Relaxed surfaces of SbLiAlCu3O6 (P6322)

Miller indices refer to the conventional cell with roughly a = 5.2 Å, c = 11.5 Å. A slab's termination, or an adsorbate's site, needn't be the most stable one. Unless it was free, the lattice is the bulk crystal's, which may come from another functional.

A (10-10) slab (6 Al, 18 Cu, 6 Li, 36 O and 6 Sb atoms), relaxed in r2SCAN:
72
Lattice="5.1598 0 0 0 11.4524 0 0 0 26.2986" pbc="T T F"
O 1.474 1.911 7.229
O 3.685 3.815 7.229
O 3.469 7.496 7.23
O 1.691 9.683 7.23
Li 0 8.589 7.27
Cu 1.574 0.027 7.38
Cu 3.586 5.699 7.38
Al 0 2.863 7.542
O 4.232 1.776 8.583
O 0.928 3.951 8.583
Sb 2.58 8.589 8.567
Sb 2.58 2.863 8.662
Cu 0.845 5.771 8.805
O 0.875 7.576 8.809
O 4.285 9.602 8.809
Cu 4.315 11.408 8.805
Cu 3.448 5.751 10.145
O 3.532 7.592 10.096
Al 0 8.589 10.149
O 1.628 9.587 10.096
Cu 1.712 11.428 10.145
O 1.828 1.845 10.179
O 3.332 3.881 10.179
Li 0 2.863 10.317
O 0.729 7.559 11.614
Li 2.58 8.589 11.575
O 4.431 9.619 11.614
Cu 4.301 0.003 11.66
O 4.189 1.848 11.736
Al 2.58 2.863 11.661
O 0.97 3.879 11.736
Cu 0.859 5.723 11.66
O 1.695 1.836 12.986
O 3.465 3.89 12.986
Cu 1.715 0 13.149
Cu 3.445 5.726 13.149
Sb 0 8.589 13.131
Sb 0 2.863 13.167
O 3.465 7.562 13.313
O 1.695 9.616 13.313
Cu 0.859 5.729 14.638
O 0.97 7.574 14.563
Al 2.58 8.589 14.637
O 4.189 9.605 14.563
Cu 4.301 11.449 14.638
O 4.431 1.833 14.684
Li 2.58 2.863 14.724
O 0.729 3.893 14.684
Li 0 8.589 15.982
Al 0 2.863 16.149
O 3.332 7.571 16.12
O 1.828 9.608 16.12
Cu 1.712 0.025 16.154
O 1.628 1.866 16.202
O 3.532 3.86 16.202
Cu 3.448 5.701 16.154
Cu 4.315 0.044 17.493
O 4.285 1.85 17.489
O 0.875 3.876 17.489
Cu 0.845 5.682 17.493
Sb 2.58 8.589 17.637
Sb 2.58 2.863 17.731
O 0.928 7.502 17.715
O 4.232 9.677 17.715
Al 0 8.589 18.757
Cu 3.586 5.753 18.918
Cu 1.574 11.425 18.918
Li 0 2.863 19.028
O 1.691 1.77 19.068
O 3.469 3.957 19.068
O 3.685 7.637 19.07
O 1.474 9.541 19.07

A (21-30) slab (14 Al, 42 Cu, 14 Li, 84 O and 14 Sb atoms), relaxed in r2SCAN:
168
Lattice="11.4524 0 0 0 13.6516 0 0 0 26.8459" pbc="T T F"
O 9.628 10.979 7.2
O 1.838 11.354 7.278
Cu 0.024 11.106 7.365
O 1.845 7.95 7.745
O 9.735 8.07 7.944
Li 8.537 12.598 7.873
Cu 0.1 7.904 7.968
Sb 3.019 9.492 8.096
Al 2.829 12.467 8.172
O 3.746 0.377 8.297
O 7.41 0.476 8.386
O 9.646 5.416 8.355
Sb 8.827 9.736 8.417
Cu 5.611 0.369 8.48
O 1.776 5.001 8.469
Cu 11.447 5.274 8.451
Li 2.626 6.617 8.847
O 9.579 2.182 8.853
O 3.983 11.367 8.898
Al 8.811 6.808 8.979
O 7.575 8.288 8.999
Cu 11.351 2.289 9.091
O 1.717 2.36 9.096
O 7.615 11.185 9.06
Cu 5.781 11.349 9.116
Li 8.919 3.937 9.239
Cu 5.798 8.404 9.475
O 1.77 13.049 9.498
Al 2.575 3.947 9.588
O 3.99 8.402 9.605
O 9.579 12.932 9.6
Cu 11.399 12.946 9.605
Sb 8.509 0.979 9.906
O 1.964 9.869 9.886
Sb 2.826 1.021 9.985
O 7.531 5.772 9.999
Cu 0.132 10.017 9.986
O 3.847 5.332 10.138
O 9.709 10.153 10.104
O 3.863 2.685 10.228
Cu 5.688 5.57 10.157
Cu 5.671 2.63 10.549
O 9.598 7.141 10.624
Li 2.916 11.563 10.611
Al 8.607 11.707 10.648
O 7.485 2.514 10.685
Cu 0.004 7.166 10.674
O 1.84 7.201 10.771
Al 2.913 8.751 11.081
O 7.574 13.223 11.08
Cu 5.735 13.34 11.143
Cu 11.396 4.24 11.243
O 1.789 4.263 11.227
O 3.896 13.523 11.219
O 9.555 4.219 11.269
Li 8.723 8.794 11.32
O 9.558 1.414 11.62
O 1.822 1.199 11.719
Cu 11.408 1.317 11.664
Sb 8.533 5.852 11.724
Cu 5.773 10.368 11.73
Sb 2.862 5.857 11.793
O 3.931 10.251 11.755
O 7.617 10.505 11.756
Al 8.539 2.893 12.21
O 3.887 7.498 12.213
O 9.641 11.914 12.233
Cu 5.719 7.48 12.343
Cu 0.028 12.028 12.294
Li 2.765 2.941 12.377
O 1.87 12.101 12.373
O 7.556 7.429 12.452
O 7.509 4.464 12.696
O 1.854 9.192 12.675
Al 2.862 0.028 12.809
Li 8.591 0.02 12.8
Cu 5.679 4.535 12.876
Cu 0.028 9.098 12.877
O 3.851 4.651 13.021
O 9.644 9.063 13.07
Cu 5.693 1.646 13.413
O 7.535 1.749 13.371
Cu 11.419 6.155 13.433
O 9.574 6.268 13.384
Sb 2.894 10.719 13.377
O 3.848 1.533 13.462
O 1.809 6.052 13.475
Sb 8.62 10.734 13.469
O 9.577 3.15 13.825
O 3.918 12.389 13.776
Cu 11.405 3.266 13.97
Li 2.864 7.781 14.046
Al 8.588 7.773 14.037
Cu 5.755 12.355 13.969
O 1.783 3.337 14.15
O 7.58 12.26 14.171
O 1.83 0.372 14.394
Cu 11.445 0.321 14.503
Li 8.492 4.86 14.469
O 7.596 9.351 14.473
O 9.613 0.303 14.633
Al 2.812 4.908 14.635
Cu 5.754 9.424 14.552
O 3.914 9.539 14.612
Sb 2.807 1.949 15.121
Sb 8.588 1.943 15.052
O 7.549 6.602 15.127
O 1.89 10.948 15.09
Cu 0.047 11.085 15.116
O 9.658 11.201 15.091
O 3.832 6.387 15.226
Cu 5.682 6.484 15.182
Li 2.997 12.658 15.526
O 7.515 3.538 15.619
O 3.829 3.582 15.577
Cu 5.669 3.561 15.603
O 9.622 7.93 15.627
Cu 0.009 8.112 15.702
O 1.848 8.229 15.766
Al 8.639 12.701 15.765
O 7.566 0.6 16.075
Cu 5.73 0.635 16.172
O 3.871 0.66 16.222
O 1.759 5.287 16.16
Al 2.881 9.746 16.198
Li 8.642 9.89 16.235
Cu 11.397 5.171 16.297
O 9.59 5.116 16.618
Cu 11.415 2.231 16.689
O 9.573 2.469 16.708
O 3.983 11.3 16.741
O 1.805 2.029 16.847
Sb 2.782 6.822 16.94
Sb 8.552 6.78 16.861
Cu 5.859 11.435 16.86
O 7.691 11.584 16.96
O 3.852 8.521 17.246
Cu 5.673 8.507 17.241
O 9.716 13.05 17.241
Al 8.301 3.854 17.258
O 7.496 8.403 17.348
Cu 0.071 13.048 17.371
Li 3.193 3.864 17.606
O 7.444 5.441 17.749
Cu 0.055 10.103 17.73
Cu 5.625 5.512 17.755
O 1.889 10.267 17.786
O 1.849 13.165 17.847
Al 3.085 0.993 17.867
O 9.709 10.086 17.948
Li 8.352 1.184 17.999
O 3.853 5.619 17.993
Cu 5.721 2.527 18.395
O 7.502 2.8 18.377
Cu 11.337 7.432 18.366
Sb 3.1 11.717 18.428
O 3.92 2.385 18.491
O 1.684 7.325 18.459
O 9.472 7.424 18.549
Al 8.555 8.985 18.674
Sb 8.745 11.96 18.75
O 4.009 13.383 18.901
Cu 5.826 13.548 18.878
Li 2.811 8.854 18.973
O 7.571 13.502 19.101
Cu 5.75 10.347 19.481
O 7.565 10.098 19.568
O 3.902 10.474 19.646

A (11-20) slab (8 Al, 24 Cu, 8 Li, 48 O and 8 Sb atoms), relaxed in r2SCAN:
96
Lattice="8.9371 0 0 0 11.4524 0 0 0 23.9559" pbc="T T F"
O 1.396 2.004 7.063
O 7.541 9.449 7.063
O 4.677 1.809 7.222
O 4.26 9.644 7.222
Cu 4.469 0 7.274
Cu 1.479 0.177 7.306
Cu 7.458 11.276 7.306
O 7.417 1.655 7.434
O 1.52 9.798 7.434
Li 3.109 2.554 7.84
Li 5.828 8.898 7.84
Al 5.937 2.586 8.11
Sb 8.92 2.716 8.12
Sb 0.017 8.737 8.12
Al 3 8.867 8.11
O 7.346 3.916 8.337
O 1.591 7.537 8.337
O 4.689 3.886 8.937
Cu 7.513 5.691 8.851
Cu 1.425 5.762 8.851
O 4.248 7.567 8.937
Cu 4.469 5.726 9.027
O 1.248 3.945 9.072
O 7.69 7.508 9.072
Cu 2.957 0.036 9.829
O 5.942 1.833 9.805
O 2.995 9.62 9.805
Cu 5.98 11.417 9.829
Cu 0 0 9.919
O 0.083 1.857 9.877
O 2.896 1.89 9.92
O 6.041 9.562 9.92
O 8.854 9.595 9.877
Sb 4.461 2.885 10.639
Sb 4.476 8.567 10.639
Al 1.462 2.917 10.684
Al 7.476 8.535 10.684
Li 7.43 2.741 10.821
Li 1.507 8.711 10.821
O 2.917 3.93 11.366
O 6.02 7.523 11.366
Cu 5.979 5.688 11.533
Cu 2.958 5.765 11.533
O 0.091 3.881 11.606
Cu 0 5.726 11.619
O 8.846 7.572 11.606
O 5.879 3.854 11.654
O 3.058 7.598 11.654
Cu 4.469 0 12.337
O 4.56 1.846 12.35
O 1.411 1.872 12.302
O 4.377 9.607 12.35
O 7.526 9.581 12.302
Cu 1.51 0.039 12.423
Cu 7.427 11.414 12.423
O 7.386 1.796 12.59
O 1.551 9.656 12.59
Li 2.962 2.985 13.134
Li 5.976 8.467 13.134
Al 5.93 2.809 13.272
Sb 8.93 2.841 13.317
Sb 0.007 8.612 13.317
Al 3.007 8.644 13.272
O 7.365 3.836 14.036
Cu 4.469 5.726 14.037
O 1.572 7.616 14.036
O 4.552 3.869 14.079
Cu 7.425 5.69 14.127
Cu 1.512 5.762 14.127
O 4.385 7.584 14.079
O 1.474 3.893 14.151
O 7.464 7.559 14.151
Cu 0 0 14.929
O 5.716 1.782 14.884
O 3.221 9.671 14.884
O 0.22 1.841 15.019
O 8.717 9.612 15.019
Cu 3.044 0.035 15.104
Cu 5.893 11.417 15.104
O 2.878 1.811 15.619
O 6.059 9.642 15.619
Sb 4.451 3.011 15.836
Al 1.469 3.141 15.846
Al 7.468 8.312 15.846
Sb 4.486 8.442 15.836
Li 7.577 3.172 16.116
Li 1.36 8.281 16.116
O 2.948 4.071 16.522
O 5.989 7.381 16.522
O 0.209 3.917 16.734
Cu 5.947 5.549 16.65
Cu 0 5.726 16.681
Cu 2.99 5.903 16.65
O 8.728 7.535 16.734
O 5.865 3.723 16.893
O 3.072 7.73 16.893

A (11-21) slab (10 Al, 30 Cu, 10 Li, 60 O and 10 Sb atoms), relaxed in r2SCAN with the first 46 atoms held:
120
Lattice="8.9371 0 0 4.4686 11.7394 0 0 0 27.2648" pbc="T T F"
O 10.478 8.404 11.365
O 7.396 2.495 11.535
Cu 4.469 10.228 11.641
Cu 7.451 10.227 11.647
Cu 10.423 10.227 11.647
O 4.605 2.463 11.679
O 1.405 2.444 11.765
O 5.873 0.308 11.944
Al 2.979 7.245 11.855
Li 5.958 7.245 11.855
Sb 8.937 7.245 11.855
O 0.136 0.288 12.03
Cu 4.469 4.262 12.068
Cu 7.451 4.264 12.062
Cu 10.423 4.264 12.062
O 2.928 0.256 12.174
O 10.478 6.087 12.344
O 4.333 6.055 12.488
O 7.532 6.035 12.574
Al 1.49 1.092 13.113
Sb 4.469 1.092 13.113
Li 7.448 1.092 13.113
O 3.064 7.888 13.652
O 8.801 7.869 13.738
O 6.009 7.837 13.881
O 2.928 1.928 14.052
O 9.073 1.896 14.195
Cu 5.955 9.66 14.164
Cu 8.937 9.661 14.158
Cu 11.92 9.66 14.164
O 5.873 1.877 14.282
Sb 4.469 6.678 14.371
Al 7.448 6.678 14.371
Li 10.427 6.678 14.371
O 5.873 11.48 14.461
O 9.073 11.461 14.547
Cu 2.982 3.697 14.579
Cu 5.955 3.697 14.579
Cu 8.937 3.695 14.585
O 11.865 11.428 14.691
O 6.009 5.52 14.861
O 8.801 5.488 15.005
O 3.064 5.468 15.091
Li 2.979 0.525 15.63
Al 5.958 0.525 15.63
Sb 8.937 0.525 15.63
O 2.587 1.681 7.08
Sb 4.425 2.131 7.842
Al 1.7 2.268 8.42
Li 7.409 2.45 8.371
O 12.019 9.01 8.593
O 8.744 8.975 8.7
O 6.028 9.037 8.845
O 9.116 3.03 9.019
O 3.102 3.126 9.092
Cu 8.861 10.727 9.111
Li 10.341 8.178 9.229
Cu 11.974 10.743 9.233
O 5.907 3.031 9.266
Cu 6.06 10.809 9.275
O 4.601 0.828 9.384
Sb 4.475 7.961 9.378
Al 7.488 8.009 9.416
O 1.429 0.891 9.524
O 6.032 6.692 9.48
O 7.424 0.843 9.595
Cu 5.963 4.837 9.566
Cu 8.903 4.816 9.621
Cu 3.183 4.843 9.708
O 3.123 6.637 10.017
O 8.732 6.621 9.955
Al 5.907 1.671 10.549
Sb 8.913 1.645 10.646
Li 3.065 1.639 10.667
O 7.463 8.427 11.207
O 4.385 8.421 11.266
O 4.306 7.32 16.249
O 7.506 7.327 16.161
O 10.416 7.255 16.394
O 7.401 1.377 16.518
Cu 10.404 9.101 16.539
O 1.46 1.321 16.706
O 4.635 1.305 16.715
Cu 4.49 9.118 16.68
Cu 7.435 9.106 16.715
Li 5.893 6.081 16.819
Sb 8.871 6.086 16.908
Al 2.92 6.153 16.901
O 10.379 10.89 16.863
Cu 7.361 3.12 17.013
O 4.622 10.902 17.04
Cu 1.472 3.107 17.106
Cu 4.433 3.091 17.113
O 7.492 10.865 17.212
O 10.423 4.954 17.396
O 7.355 4.897 17.466
O 4.266 4.95 17.481
Sb 9.076 11.602 18.228
Al 6.016 11.66 18.301
Li 7.637 0.194 18.365
O 3.031 6.899 18.711
O 8.579 6.6 18.812
Cu 8.581 8.427 19.049
Cu 10.989 8.588 18.96
O 3.069 0.781 19.087
O 9.21 0.909 19.097
Cu 6.003 8.491 19.121
O 6.01 0.755 19.198
O 5.941 6.639 19.239
Al 7.32 5.255 19.292
O 9.564 9.935 19.27
O 5.922 10.194 19.319
Sb 4.319 5.472 19.363
Cu 5.875 2.518 19.451
Cu 3.057 2.574 19.502
Cu 8.894 2.575 19.523
Li 10.174 5.117 19.568
O 5.84 4.3 19.846
O 8.576 4.274 19.996
O 2.946 4.349 20.084
